Relaxed structures: Im-3m Cr(100) on Pnnm In4Se3(010)

6 cells of Cr(100) on 1 of In4Se3(010), with [011] along [001]; the film is strained by −1.2% and −2.1% in the plane and +1.8% along its normal. The learned potential PET-MAD placed the film on the substrate, for up to three pairs of terminations. DFT then relaxed up to 6 Å on each side of the interface, with the rest of the substrate held and the rest of the film rigid, and the same atoms of each slab alone.

The interface (Cr48In24Se18), relaxed in r2SCAN+rVV10:
90
Lattice="4.0851 0 0 0 12.3722 0 0 0 50.4" pbc="T T F"
Se 4.082 8.149 7.069
In 4.083 11.017 7.437
In 2.038 7.889 8.698
Se 2.042 10.443 9.743
In 2.05 6.507 11.111
Se 2.051 1.744 11.595
In 4.084 10.434 11.572
Se 0.005 7.881 12.358
In 2.04 4.151 12.644
In 0.011 0.523 12.892
Se 0 4.319 14.398
In 2.043 7.49 14.754
Se 2.043 10.444 14.762
In 0 1.779 15.36
In 0 10.593 16.433
Se 2.043 1.928 17.031
In 2.043 4.882 17.039
Se 0 8.053 17.395
In 0 12.056 18.787
In 2.043 8.176 19.152
Se 0 4.465 19.426
Se 2.043 10.651 20.09
In 0 1.99 20.363
In 2.043 5.87 20.729
Se 2.043 1.867 22.12
Se 0 8.114 22.485
In 0 11.068 22.477
In 2.043 4.407 23.082
In 2.043 7.965 24.155
In 0 1.304 24.761
Se 0 4.258 24.753
Se 2.043 10.506 25.118
In 2.048 6.767 26.668
In 0 10.384 26.873
Se 2.033 1.829 27
Se 0.003 7.999 27.983
In 2.03 4.295 28.051
In 4.077 0.452 28.301
In 4.038 1.761 30.732
In 1.994 3.91 30.862
Se 1.999 7.758 31.414
Se 2 11.74 31.382
Cr 1.999 1.557 32.814
Cr 4.041 3.65 32.852
Cr 1.999 5.731 32.901
Cr 4.042 7.764 32.889
Cr 1.999 9.792 32.918
Cr 4.042 11.846 32.888
Cr 4.042 1.569 34.312
Cr 1.999 3.636 34.312
Cr 1.999 11.884 34.347
Cr 4.041 5.698 34.356
Cr 1.999 7.761 34.361
Cr 4.042 9.816 34.377
Cr 1.999 1.577 35.815
Cr 4.041 3.635 35.824
Cr 1.999 5.697 35.84
Cr 4.041 7.758 35.844
Cr 1.999 9.822 35.848
Cr 4.041 11.888 35.832
Cr 4.041 1.577 37.307
Cr 1.999 3.636 37.308
Cr 4.041 5.696 37.323
Cr 1.998 7.76 37.316
Cr 4.041 9.824 37.328
Cr 1.999 11.889 37.312
Cr 1.998 1.576 38.789
Cr 4.041 3.638 38.789
Cr 1.998 5.7 38.789
Cr 4.041 7.762 38.789
Cr 1.998 9.824 38.789
Cr 4.041 11.886 38.789
Cr 4.041 1.576 40.291
Cr 1.998 3.638 40.291
Cr 4.041 5.7 40.291
Cr 1.998 7.762 40.291
Cr 4.041 9.824 40.291
Cr 1.998 11.886 40.291
Cr 1.998 1.576 41.793
Cr 4.041 3.638 41.793
Cr 1.998 5.7 41.793
Cr 4.041 7.762 41.793
Cr 1.998 9.824 41.793
Cr 4.041 11.886 41.793
Cr 4.041 1.576 43.295
Cr 1.998 3.638 43.295
Cr 4.041 5.7 43.295
Cr 1.998 7.762 43.295
Cr 4.041 9.824 43.295
Cr 1.998 11.886 43.295

The strained slab of Im-3m Cr(100) alone (Cr48), relaxed in r2SCAN+rVV10:
48
Lattice="4.0851 0 0 0 12.3722 0 0 0 24" pbc="T T F"
Cr 1.994 1.603 6.775
Cr 4.037 3.666 6.775
Cr 1.994 5.728 6.775
Cr 4.037 7.79 6.775
Cr 1.994 9.852 6.775
Cr 4.037 11.914 6.775
Cr 4.037 1.603 8.263
Cr 1.994 3.666 8.263
Cr 4.037 5.728 8.263
Cr 1.994 7.79 8.263
Cr 4.037 9.852 8.263
Cr 1.994 11.914 8.263
Cr 1.994 1.603 9.768
Cr 4.037 3.666 9.768
Cr 1.994 5.728 9.768
Cr 4.037 7.79 9.768
Cr 1.994 9.852 9.768
Cr 4.037 11.914 9.768
Cr 4.037 1.603 11.261
Cr 1.994 3.666 11.261
Cr 4.037 5.728 11.261
Cr 1.994 7.79 11.261
Cr 4.037 9.852 11.261
Cr 1.994 11.914 11.261
Cr 1.994 1.603 12.751
Cr 4.037 3.666 12.751
Cr 1.994 5.728 12.751
Cr 4.037 7.79 12.751
Cr 1.994 9.852 12.751
Cr 4.037 11.914 12.751
Cr 4.037 1.603 14.253
Cr 1.994 3.666 14.253
Cr 4.037 5.728 14.253
Cr 1.994 7.79 14.253
Cr 4.037 9.852 14.253
Cr 1.994 11.914 14.253
Cr 1.994 1.603 15.755
Cr 4.037 3.666 15.755
Cr 1.994 5.728 15.755
Cr 4.037 7.79 15.755
Cr 1.994 9.852 15.755
Cr 4.037 11.914 15.755
Cr 4.037 1.603 17.257
Cr 1.994 3.666 17.257
Cr 4.037 5.728 17.257
Cr 1.994 7.79 17.257
Cr 4.037 9.852 17.257
Cr 1.994 11.914 17.257
